Relaxed surfaces of S20Li14Sb4TaCs (P21)

Miller indices refer to the conventional cell with roughly a = 7.9 Å, b = 6.5 Å, c = 35.5 Å, beta = 92.7°. A slab's termination, or an adsorbate's site, needn't be the most stable one. Unless it was free, the lattice is the bulk crystal's, which may come from another functional.

A (001) slab (2 Cs, 28 Li, 40 S, 8 Sb and 2 Ta atoms), relaxed in r2SCAN+rVV10:
80
Lattice="6.4001 0 0 0 7.9035 0 0 0 51.3524" pbc="T T F"
Cs 0.45 0.183 8.332
S 3.87 4.041 9.574
S 3.722 7.779 9.562
Li 6.032 4.019 10.547
Ta 3.18 5.9 10.711
S 0.915 5.948 10.829
Li 3.298 1.96 10.925
S 0.819 2.042 11.071
S 4.042 5.91 12.838
Li 0.09 5.975 13.13
Sb 0.062 1.965 13.268
S 4.113 1.972 13.251
Li 3.274 4.028 14.216
Li 3.31 7.81 14.206
S 0.855 0.055 14.365
S 0.816 3.906 14.354
S 4.011 4.017 16.558
S 4.016 7.836 16.556
Li 0.048 0.028 16.66
Li 0.044 3.929 16.653
S 0.896 5.93 17.65
Sb 3.243 5.927 17.678
S 0.838 1.98 17.834
Li 3.293 1.975 17.778
Li 0.095 5.929 19.932
S 4.043 5.928 19.878
Sb 0.041 1.977 20.034
S 4.094 1.977 20.072
S 0.821 0.065 21.143
S 0.82 3.89 21.144
Li 3.256 3.984 21.08
Li 3.256 7.873 21.079
S 4.019 4.014 23.394
S 4.019 7.842 23.394
Li 0.053 0.032 23.453
Li 0.053 3.92 23.453
S 0.894 5.928 24.453
Sb 3.24 5.928 24.501
Li 3.291 1.976 24.612
S 0.838 1.976 24.651
Li 0.091 5.928 26.74
S 4.038 5.928 26.702
Sb 0.04 1.976 26.851
S 4.094 1.976 26.9
Li 3.253 3.983 27.899
Li 3.253 7.872 27.9
S 0.819 0.062 27.959
S 0.819 3.89 27.958
S 4.02 4.014 30.208
S 4.021 7.839 30.209
Li 0.056 0.03 30.273
Li 0.056 3.92 30.273
S 0.894 5.927 31.28
Sb 3.241 5.926 31.318
Li 3.295 1.975 31.42
S 0.843 1.975 31.474
S 4.038 5.924 33.518
Li 0.093 5.928 33.574
Sb 0.043 1.976 33.675
S 4.096 1.974 33.703
Li 3.244 3.974 34.699
Li 3.248 7.875 34.692
S 0.816 0.067 34.796
S 0.811 3.887 34.795
S 4.016 3.997 36.998
S 4.055 7.848 36.987
Li 0.11 0.093 37.146
Li 0.074 3.876 37.136
S 0.913 5.932 38.102
Sb 3.262 5.938 38.084
Li 3.29 1.929 38.222
S 0.842 1.994 38.514
S 4.019 5.862 40.282
Li 0.098 5.943 40.427
S 4.115 1.955 40.523
Ta 6.38 2.004 40.642
Li 2.832 3.885 40.805
S 0.522 0.124 41.79
S 0.67 3.863 41.778
Cs 3.651 7.721 43.021

A (103) slab (6 Cs, 84 Li, 120 S, 24 Sb and 6 Ta atoms), relaxed in r2SCAN+rVV10 with the first 104 atoms held:
240
Lattice="6.4001 0 0 0 44.6261 0 0 0 39.7949" pbc="T T F"
Li 2.959 25.354 15.822
S 0.905 28.792 15.781
Sb 3.255 28.79 15.835
Li 0.053 38.578 16.077
S 4.018 38.678 16.117
S 0.788 17.621 16.203
Li 3.268 17.672 16.195
S 0.717 24.67 16.191
Li 3.285 13.857 16.462
S 4.094 34.647 16.486
Sb 0.041 34.678 16.457
S 0.839 13.817 16.619
S 4.039 30.809 16.726
Sb 3.241 9.949 16.888
S 0.894 9.979 16.858
Li 0.085 30.769 16.882
Li 0.068 26.954 17.149
S 3.988 27.005 17.142
S 0.818 5.948 17.228
S 3.917 19.956 17.154
Li 3.253 6.048 17.268
Sb 0.055 15.837 17.509
Li 6.159 19.272 17.523
S 4.105 15.834 17.564
S 0.836 1.98 17.69
Li 3.289 2.009 17.67
S 4.015 11.959 17.812
Li 0.045 11.937 17.937
Li 3.252 42.791 17.934
S 0.818 42.8 18.042
Li 0.091 8.119 18.185
S 4.038 8.152 18.159
S 0.893 38.914 18.295
Sb 3.239 38.878 18.319
Li 0.052 4.08 18.587
S 4.018 4.179 18.63
S 0.814 34.862 18.662
Li 3.25 34.978 18.704
S 4.092 0.143 18.992
Sb 0.038 0.184 18.963
Li 3.28 30.978 19.054
S 0.839 30.745 19.204
S 4.018 40.887 19.243
Ta 3.197 20.153 19.319
S 0.941 20.033 19.376
Cs 0.404 23.327 19.358
Li 0.054 40.894 19.354
S 0.499 26.989 19.635
Li 0.091 37.041 19.616
S 4.037 37.082 19.591
S 0.828 16.069 19.717
Li 3.282 16.25 19.795
Li 0.082 32.943 20
S 4.028 33.124 20.078
S 0.837 12.111 20.204
Li 3.291 12.153 20.179
S 3.699 22.204 20.16
Li 3.254 8.299 20.441
Cs 3.604 25.866 20.437
S 4.142 29.16 20.419
Ta 6.397 29.041 20.476
S 0.818 8.307 20.552
S 4.039 18.448 20.591
Li 0.08 18.216 20.741
S 0.892 4.424 20.803
Sb 3.239 4.383 20.832
Li 0.05 14.216 21.091
S 4.014 14.331 21.133
S 0.818 0.388 21.165
Li 3.252 0.487 21.208
Sb 0.039 10.316 21.476
S 4.093 10.279 21.5
S 0.838 41.042 21.636
Li 3.291 41.075 21.609
S 4.018 6.393 21.753
Li 0.052 6.402 21.861
Li 3.245 37.256 21.858
S 0.815 37.234 21.983
Li 0.089 2.558 22.125
S 4.036 2.587 22.105
S 0.905 33.36 22.231
Li 2.959 29.921 22.272
Sb 3.255 33.357 22.286
Li 0.053 43.145 22.527
Li 3.268 22.24 22.646
S 0.717 29.237 22.641
S 4.018 43.245 22.567
S 0.788 22.188 22.653
Li 3.285 18.425 22.913
Sb 0.041 39.245 22.907
S 4.094 39.214 22.937
S 0.839 18.384 23.069
S 4.039 35.376 23.176
S 0.894 14.547 23.308
Sb 3.241 14.516 23.338
Li 0.085 35.336 23.333
S 3.917 24.523 23.604
Li 0.068 31.521 23.599
S 3.988 31.573 23.592
S 0.818 10.515 23.678
Li 3.253 10.615 23.718
Sb 0.055 20.404 23.96
S 4.105 20.401 24.014
Li 6.159 23.839 23.973
S 3.861 5.638 8.17
Li 6.183 5.745 8.378
S 0.78 12.987 9.63
S 3.864 34.489 9.592
Li 6.183 34.616 9.809
S 0.772 9.218 10.074
Li 3.095 13.295 10.232
Li 3.156 9.187 10.333
S 0.874 5.397 10.402
Sb 3.255 5.42 10.388
S 3.978 15.495 10.735
Li 6.224 14.721 10.916
Sb 0.081 11.233 10.998
S 4.111 11.264 11.036
S 0.789 41.935 11.079
S 3.937 3.459 11.449
S 4.012 7.338 11.543
Li 0.046 7.394 11.49
S 0.776 38.158 11.486
Li 3.135 42.164 11.576
Li 3.161 38.097 11.699
S 0.878 34.315 11.837
Sb 3.259 34.325 11.815
Li 6.268 3.838 11.89
S 3.988 44.331 12.16
Li 6.319 43.766 12.31
Sb 0.075 40.167 12.421
S 4.105 40.156 12.432
S 0.845 26.021 12.66
S 0.974 15.437 12.842
Ta 3.231 15.608 12.883
Cs 0.397 18.727 12.862
Li 3.181 26.489 12.893
S 3.935 32.387 12.918
Li 0.059 36.328 12.903
S 4.023 36.267 12.925
S 0.836 11.507 13.217
Li 3.306 11.643 13.314
S 0.447 22.308 13.303
Li 6.277 32.738 13.315
S 4.005 28.63 13.625
S 3.692 17.668 13.744
Li 3.291 3.677 13.798
S 0.819 7.543 13.772
Li 3.261 7.527 13.843
Li 6.306 27.907 13.798
Cs 3.581 21.298 14.047
Ta 0.002 24.397 14.022
S 4.131 24.578 13.951
S 0.829 3.748 14.101
S 4.044 13.866 14.129
Li 0.095 13.658 14.261
S 0.893 44.49 14.342
Sb 3.252 44.46 14.367
Li 0.057 9.671 14.628
S 0.813 40.427 14.645
S 4.013 9.735 14.685
Li 3.262 40.515 14.692
Sb 0.027 5.745 15.038
S 4.085 5.605 15.061
S 0.838 36.474 15.19
Li 3.272 36.507 15.218
S 3.995 1.851 15.299
Li 3.302 32.669 15.269
Li 0.035 1.838 15.409
S 0.828 32.672 15.533
S 4.023 42.635 15.628
Li 0.091 42.6 15.665
Li 3.291 6.593 24.13
S 0.823 6.559 24.167
S 4.028 16.522 24.262
Li 3.235 2.729 24.386
S 0.794 2.717 24.495
Li 0.102 16.524 24.526
Li 0.072 12.687 24.577
S 4.038 12.719 24.605
S 0.885 43.589 24.734
Sb 3.227 43.448 24.757
Li 0.062 8.678 25.103
S 4.013 8.766 25.15
S 0.813 39.458 25.11
Li 3.257 39.523 25.167
Sb 0.052 4.733 25.428
S 4.093 4.704 25.453
Li 3.295 35.535 25.534
S 4.029 0.819 25.694
Cs 0.381 27.895 25.748
S 0.844 35.327 25.666
S 0.931 24.616 25.844
Ta 3.202 24.796 25.773
Li 0.091 0.89 25.996
Li 3.106 21.286 25.997
Li 0.06 41.667 25.952
S 4.02 41.65 26.023
S 0.491 31.525 26.051
S 0.805 20.563 26.17
Li 3.077 16.455 26.48
S 3.647 26.885 26.491
Li 0.106 37.55 26.481
S 4.036 37.687 26.578
S 0.823 12.926 26.87
Li 3.259 12.865 26.892
S 0.735 16.806 26.876
Li 6.381 22.705 26.902
Cs 3.597 30.467 26.933
Ta 0.031 33.585 26.912
S 4.174 33.757 26.953
S 4.045 23.173 27.135
S 0.905 9.037 27.363
Sb 3.275 9.027 27.374
Li 3.119 5.428 27.485
S 0.788 4.863 27.635
Li 3.068 0.729 27.905
Sb 0.059 14.869 27.98
S 4.078 14.879 27.958
Li 6.361 11.096 28.096
Li 6.335 7.029 28.219
S 0.737 1.108 28.346
S 3.976 11.036 28.309
Li 3.246 41.799 28.305
S 0.812 41.855 28.252
S 3.989 7.258 28.716
S 0.911 37.93 28.759
Sb 3.281 37.96 28.797
Li 3.024 34.473 28.879
S 0.778 33.699 29.059
Sb 0.055 43.773 29.407
S 4.075 43.796 29.393
Li 6.356 40.006 29.462
Li 6.295 35.899 29.563
S 3.972 39.976 29.721
Li 2.983 14.577 29.986
S 0.663 14.705 30.203
S 3.98 36.206 30.165
Li 2.983 43.449 31.416
S 0.661 43.556 31.625

A (11-1) slab (6 Cs, 84 Li, 120 S, 24 Sb and 6 Ta atoms), relaxed in r2SCAN+rVV10 with the first 133 atoms held:
240
Lattice="10.1699 0 0 4.5275 36.6045 0 0 0 33.1089" pbc="T T F"
Sb 6.04 31.118 12.463
S 7.599 11.563 12.596
Cs 4.168 19.229 12.608
S 5.537 35.772 12.615
Li 3.015 4.82 12.666
Sb 11.12 28.778 12.697
S 2.507 9.381 12.778
S 9.215 20.737 12.831
Li 8.099 2.467 12.901
Li 4.608 15.007 12.956
Li 9.629 12.831 13.139
Sb 5.994 24.352 13.127
S 10.618 31.03 13.092
S 7.592 4.823 13.243
Ta 11.13 21.885 13.342
S 5.538 28.991 13.3
Li 7.542 34.643 13.347
S 2.509 2.577 13.469
Li 4.545 8.232 13.617
S 9.136 15.163 13.618
Li 12.625 32.283 13.585
Li 9.635 6.103 13.836
S 4.039 12.789 13.799
S 10.642 24.069 13.813
Li 11.398 15.641 13.88
S 5.505 22.207 13.893
S 12.121 34.643 13.925
Li 7.54 27.852 14.027
S 9.136 8.44 14.232
S 7.036 32.403 14.152
Li 4.551 1.438 14.303
Li 12.578 25.483 14.272
S 5.929 16.57 14.431
Li 7.732 21.673 14.428
S 4.045 6.015 14.47
Li 6.141 11.882 14.54
Li 14.163 35.927 14.515
S 12.122 27.858 14.606
Li 11.223 9.507 14.732
S 7.012 25.614 14.828
S 9.13 1.661 14.908
S 12.269 20.859 15.021
Li 9.076 31.263 14.986
S 10.772 11.866 15.134
Li 6.133 5.077 15.179
Li 3.996 29.134 15.205
S 8.573 35.83 15.153
S 5.677 9.621 15.335
Ta 7.7 15.466 15.334
Li 1.049 2.717 15.415
Sb 2.593 13.008 15.64
S 13.658 31.476 15.592
Li 9.096 24.533 15.666
S 10.76 5.076 15.795
Li 3.963 22.355 15.83
S 8.565 29.051 15.831
Li 10.661 34.893 15.861
S 5.676 2.836 16.02
Sb 7.654 8.58 16.047
S 2.159 15.267 16.007
Li 5.574 32.54 16.097
S 7.128 13.413 16.165
Sb 2.567 6.24 16.279
S 3.478 24.704 16.282
S 8.504 22.336 16.52
Li 10.662 28.142 16.532
S 5.118 34.902 16.477
Sb 7.653 1.793 16.727
S 2.065 8.491 16.676
Cs 3.979 18.185 16.698
S 10.203 32.656 16.704
Li 5.598 25.715 16.841
S 7.153 6.453 16.885
Li 9.096 12.148 16.916
S 8.707 16.726 16.96
Sb 7.096 36.063 16.962
Li 4.08 9.715 17.168
S 5.124 28.098 17.162
S 2.067 1.71 17.359
S 10.171 25.92 17.382
Sb 12.182 31.616 17.412
S 3.571 12.061 17.545
Li 9.157 5.318 17.615
Cs 10.31 19.727 17.557
Sb 7.093 29.276 17.646
S 11.679 36.27 17.564
S 8.65 9.879 17.726
S 5.188 21.235 17.78
Li 4.072 2.965 17.85
Li 10.75 15.505 17.905
S 6.59 31.528 18.041
Li 5.601 13.329 18.088
Sb 12.136 24.85 18.076
S 3.565 5.322 18.191
S 11.68 29.489 18.249
Ta 7.103 22.383 18.291
Li 13.684 35.142 18.296
S 8.651 3.075 18.418
Li 8.597 32.782 18.534
Li 10.687 8.73 18.566
S 5.109 15.661 18.566
S 10.181 13.287 18.748
Li 5.607 6.602 18.785
Li 7.37 16.139 18.829
S 11.647 22.705 18.842
S 6.614 24.567 18.762
S 8.093 35.141 18.874
Li 3.512 28.351 18.976
S 13.178 32.901 19.101
S 5.109 8.939 19.181
Li 8.551 25.981 19.22
Li 0.524 1.937 19.252
S 10.187 6.513 19.419
S 12.071 17.069 19.38
Li 3.704 22.171 19.376
Li 2.113 12.38 19.489
Li 10.135 36.425 19.464
S 8.095 28.356 19.555
Li 7.195 10.005 19.681
S 13.154 26.113 19.777
S 5.102 2.159 19.856
Li 5.048 31.761 19.935
S 8.241 21.357 19.97
Li 2.105 5.575 20.128
S 6.744 12.364 20.082
S 4.545 36.328 20.102
Li 10.138 29.632 20.154
S 1.65 10.119 20.284
Ta 3.672 15.965 20.283
Li 7.191 3.215 20.363
S 9.63 31.974 20.541
Sb 8.735 13.506 20.588
Li 5.069 25.032 20.614
S 2.697 14.7 8.461
S 7.724 11.964 8.831
S 2.654 8.056 9.22
Li 2.645 12.482 9.231
S 7.815 5.51 9.484
S 9.693 15.999 9.508
Li 7.722 7.877 9.638
Li 2.678 5.788 9.819
S 2.676 1.11 9.916
Li 4.242 15.403 10.037
Ta 11.501 15.008 10.245
S 12.194 35.126 10.253
Li 7.785 0.844 10.441
S 4.392 11.423 10.381
S 9.488 9.184 10.479
Li 9.328 11.527 10.453
S 7.291 30.7 10.546
Li 6.969 35.415 10.495
Li 4.251 9.117 10.611
Sb 6.482 12.481 10.676
S 4.428 4.545 10.759
S 12.477 28.615 10.815
Li 12.544 30.972 10.876
S 9.558 2.36 11.021
Li 9.35 4.703 11.086
Sb 1.319 8.193 11.124
S 11.135 12.853 11.07
S 6.171 14.759 11.104
Li 4.33 2.225 11.165
Sb 6.422 5.647 11.347
S 7.449 24.434 11.272
Li 7.205 28.496 11.254
S 8.691 34.13 11.253
S 12.316 21.872 11.434
Li 8.694 22.478 11.364
S 6.06 7.985 11.587
Li 9.027 31.917 11.574
S 4.099 32.243 11.741
Sb 1.357 1.361 11.815
S 1.042 5.937 11.801
S 2.588 16.21 11.807
Cs 8.015 17.629 11.763
Li 12.32 24.159 11.753
Li 13.696 34.612 11.982
Sb 10.686 35.448 12.079
S 6.149 1.354 12.185
Li 2.794 11.724 12.171
S 9.165 27.56 12.176
Li 7.96 9.233 12.412
S 4.001 25.425 12.373
Li 3.815 27.739 12.412
Li 8.884 25.394 12.935
S 6.758 5.587 20.636
S 4.576 29.538 20.709
Li 9.978 22.943 20.759
S 1.668 3.318 20.883
S 8.366 15.809 20.906
Li 6.606 35.46 20.946
Sb 3.62 9.019 21.055
S 9.668 25.302 21.15
S 3.217 13.924 21.152
Li 11.692 33 21.202
Sb 8.717 6.769 21.266
S 11.28 35.396 21.332
S 4.693 22.712 21.376
S 8.197 9.008 21.633
Li 4.879 12.238 21.639
Li 6.602 28.682 21.625
S 6.196 33.146 21.556
Sb 3.643 2.305 21.725
S 3.103 6.899 21.842
Li 6.257 15.462 21.813
S 4.712 17.228 21.862
Sb 13.239 36.585 21.942
Li 10.143 10.349 22.013
Li 11.743 26.161 22.013
S 11.331 28.57 21.982
S 8.189 2.216 22.329
S 6.144 26.371 22.294
Li 5.114 5.706 22.387
S 11.268 21.724 22.385
Sb 8.165 32.131 22.401
S 9.608 12.661 22.515
S 3.126 0.215 22.606
Li 10.165 3.562 22.61
Sb 13.295 29.748 22.589
S 4.549 10.24 22.761
Cs 6.644 20.322 22.843
Ta 3.103 22.618 23.026
Sb 8.182 25.424 23.019
S 12.774 31.962 23.073
Li 9.635 35.556 23.082
S 9.601 5.834 23.168
Cs 12.023 18.541 23.263
S 7.665 30.034 23.277
Li 4.543 33.366 23.295
S 4.559 3.607 23.385
Li 9.682 28.836 23.734
S 8.112 23.263 23.833
S 12.768 24.726 23.827
S 14.151 35.643 23.833
Li 10.518 23.618 23.969
Li 4.39 26.409 24
S 9.084 33.438 24.055
S 4.026 28.736 24.449
S 3.856 21.231 24.59
S 9.257 26.657 24.635

A (11-2) slab (6 Cs, 84 Li, 120 S, 24 Sb and 6 Ta atoms), relaxed in r2SCAN+rVV10 with the first 155 atoms held:
240
Lattice="10.1699 0 0 0.4998 37.4313 0 0 0 34.1544" pbc="T T F"
S 1.477 23.592 12.537
Li 8.551 26.889 12.48
S 8.095 29.287 12.498
Li 4.08 10.495 12.596
Li 0.58 16.331 12.561
S 7.153 7.223 12.747
S 3.571 12.869 12.659
Li 6.633 36.427 12.81
Li 10.138 30.631 12.922
Li 5.601 14.198 13.03
S 2.984 27.093 13.014
S 9.63 33.004 12.996
S 8.65 10.731 13.128
Li 3.704 23.133 13.138
Sb 7.653 2.583 13.206
S 5.109 16.573 13.196
Li 7.37 17.082 13.393
Li 1.547 34.126 13.356
S 1.09 36.517 13.42
Li 9.157 6.195 13.62
S 4.537 30.631 13.554
Sb 2.569 0.301 13.748
S 10.181 14.244 13.689
S 2.067 2.585 13.843
S 1.901 18.076 13.816
S 8.241 22.405 13.834
S 6.176 34.32 13.943
Li 5.069 26.132 13.987
Li 0.518 9.703 14.112
Li 4.072 3.894 14.164
S 3.565 6.275 14.191
S 7.151 0.585 14.317
Li 10.105 23.995 14.438
Li 6.634 29.823 14.368
Li 2.113 13.443 14.544
Li 5.607 7.622 14.61
S 9.621 26.383 14.575
S 8.651 4.078 14.712
S 5.109 9.991 14.694
Sb 8.155 33.383 14.781
Ta 3.672 17.101 14.857
Li 7.195 11.114 15.048
Li 1.571 27.458 14.996
S 1.097 29.863 14.999
S 6.744 13.506 15.134
S 4.477 24.067 15.124
S 10.187 7.618 15.25
Li 9.656 36.995 15.191
Sb 3.065 31.095 15.323
S 2.562 33.379 15.417
Sb 8.735 14.705 15.485
S 6.143 27.733 15.505
S 1.65 11.307 15.631
S 8.301 16.993 15.55
Li 0.524 3.06 15.69
Li 4.569 34.687 15.74
Cs 10.121 19.976 15.849
S 4.065 37.071 15.765
S 7.652 31.386 15.892
S 3.1 15.175 15.952
Li 2.105 6.782 16.077
Li 5.607 0.991 16.18
S 5.102 3.36 16.26
S 4.68 18.565 16.302
Sb 8.108 26.765 16.334
S 9.151 34.88 16.285
Sb 3.626 10.37 16.474
Cs 6.283 21.618 16.497
S 1.16 23.142 16.519
Li 7.191 4.473 16.622
S 6.732 6.863 16.687
S 0.018 0.979 16.825
Li 9.655 30.353 16.763
Li 5.069 14.021 16.863
Ta 3.075 24.348 16.873
Sb 8.709 8.081 17.013
S 8.207 10.364 17.109
S 2.587 26.575 17.052
S 1.648 4.672 17.207
Li 4.523 28.037 17.319
S 4.067 30.435 17.337
Li 1.021 33.86 17.264
Li 10.222 11.643 17.435
Li 6.722 17.479 17.4
S 7.62 24.74 17.377
S 9.714 14.017 17.499
Li 2.106 0.143 17.65
S 3.125 8.371 17.586
Li 6.111 31.779 17.761
S 5.602 34.152 17.835
Li 1.574 15.346 17.869
S 9.126 28.241 17.853
Sb 3.626 3.731 18.046
S 4.622 11.879 17.967
S 1.081 17.721 18.035
Li 9.846 24.281 17.977
Li 3.342 18.23 18.232
Li 7.689 35.274 18.195
S 6.733 0.234 18.26
S 0.509 31.78 18.393
Li 5.129 7.343 18.46
S 6.153 15.392 18.529
Sb 8.711 1.449 18.587
S 8.21 3.733 18.683
S 8.043 19.224 18.656
S 4.214 23.553 18.673
Li 1.041 27.28 18.826
S 2.148 35.469 18.782
Li 10.214 5.042 19.004
S 9.707 7.423 19.03
Li 6.66 10.851 18.951
S 3.124 1.733 19.156
Li 2.606 30.971 19.208
Li 6.077 25.143 19.277
Li 1.58 8.77 19.449
Li 8.256 14.591 19.384
S 5.593 27.531 19.415
S 1.081 11.139 19.534
S 4.623 5.226 19.552
Sb 4.127 34.531 19.621
Ta 9.814 18.249 19.697
Li 7.713 28.606 19.836
S 7.239 31.011 19.838
Li 3.167 12.262 19.888
Li 5.129 0.711 20.031
S 2.717 14.654 19.974
S 0.449 25.215 19.963
S 6.159 8.766 20.089
Sb 9.207 32.243 20.162
Sb 4.707 15.853 20.324
S 2.116 28.881 20.345
S 8.705 34.527 20.257
S 4.274 18.141 20.39
Li 6.666 4.208 20.53
S 7.792 12.455 20.471
S 9.708 0.788 20.604
Li 0.542 35.835 20.579
Cs 6.094 21.124 20.689
S 3.625 32.534 20.732
S 9.243 16.324 20.792
Li 8.248 7.93 20.917
Li 1.58 2.139 21.019
S 1.074 4.508 21.099
S 0.652 19.713 21.141
S 5.123 36.029 21.125
Sb 4.08 27.913 21.174
Sb 9.769 11.518 21.314
Cs 2.255 22.766 21.337
S 7.302 24.29 21.358
Li 3.163 5.622 21.462
S 2.704 8.011 21.527
Li 5.627 31.501 21.603
S 6.16 2.127 21.665
Li 1.041 15.169 21.703
Ta 9.217 25.496 21.713
S 8.859 15.409 8.168
S 3.705 12.72 8.881
S 5.668 16.785 9.026
Li 8.809 13.318 9.221
Li 0.223 16.378 9.602
S 3.299 25.337 9.629
S 8.875 8.768 9.824
Ta 7.494 15.95 9.893
S 8.266 22.645 10.14
S 5.152 28.926 10.052
Li 3.815 8.773 10.163
Li 4.77 23.684 10.201
Li 8.612 24.995 10.193
Sb 7.295 30.015 10.285
S 3.877 6.418 10.366
S 0.378 12.387 10.496
Li 5.33 12.553 10.533
S 6.583 32.284 10.481
Sb 2.458 13.502 10.628
Li 5.004 26.739 10.601
Li 8.897 6.604 10.73
S 5.589 10.214 10.743
S 10.154 26.687 10.672
Li 0.374 10.087 10.835
S 2.134 15.813 10.755
S 7.77 36.384 10.81
Li 5.808 0.779 10.879
S 7.133 13.929 11.009
Cs 3.967 18.753 10.956
Li 8.017 34.084 11.133
S 8.961 2.334 11.29
S 8.735 17.37 11.276
Sb 1.893 25.646 11.475
Li 9.686 37.312 11.62
Sb 7.528 9.285 11.653
Cs 10.354 20.505 11.695
S 5.114 21.895 11.733
S 0.521 5.586 11.87
Li 5.527 5.633 11.908
S 6.616 25.297 11.876
Li 3.804 29.119 11.913
Li 0.811 3.194 12.021
Ta 7.083 23.039 12.003
S 4.409 37.085 11.969
S 2.109 9.163 12.113
Sb 2.484 6.822 12.181
Li 8.96 12.946 12.214
S 5.606 3.315 12.304
Li 5.511 32.531 12.488
Li 2.275 18.168 21.499
S 7.796 5.829 21.866
Sb 4.695 9.259 21.899
S 4.166 11.527 21.964
S 8.564 27.692 22.015
Li 10.521 29.06 22.007
Li 6.114 12.916 22.158
S 3.94 25.859 22.223
S 10.18 31.515 22.188
Li 7.245 34.99 22.199
S 9.25 9.548 22.433
S 5.557 15.284 22.36
Li 6.36 26.384 22.448
Li 1.972 32.861 22.454
S 1.697 35.189 22.49
Li 8.323 1.383 22.554
Sb 4.106 2.782 22.594
S 5.046 29.378 22.664
S 0.544 13.047 22.772
Sb 9.739 4.989 22.912
Li 3.644 36.374 22.946
S 6.9 32.846 23.016
Li 1.044 8.423 23.211
S 10.267 24.674 23.474
S 4.266 4.827 23.618
Li 6.216 6.321 23.578
S 8.43 36.696 23.649
S 2.258 0.996 23.793
S 5.615 8.601 23.901
S 9.038 3.079 24.054
Li 8.889 32.602 24.107
Sb 10.427 35.717 24.289
S 0.482 6.43 24.425
Li 0.793 2.36 25.068
S 1.777 37.377 25.386
S 10.277 33.886 25.635
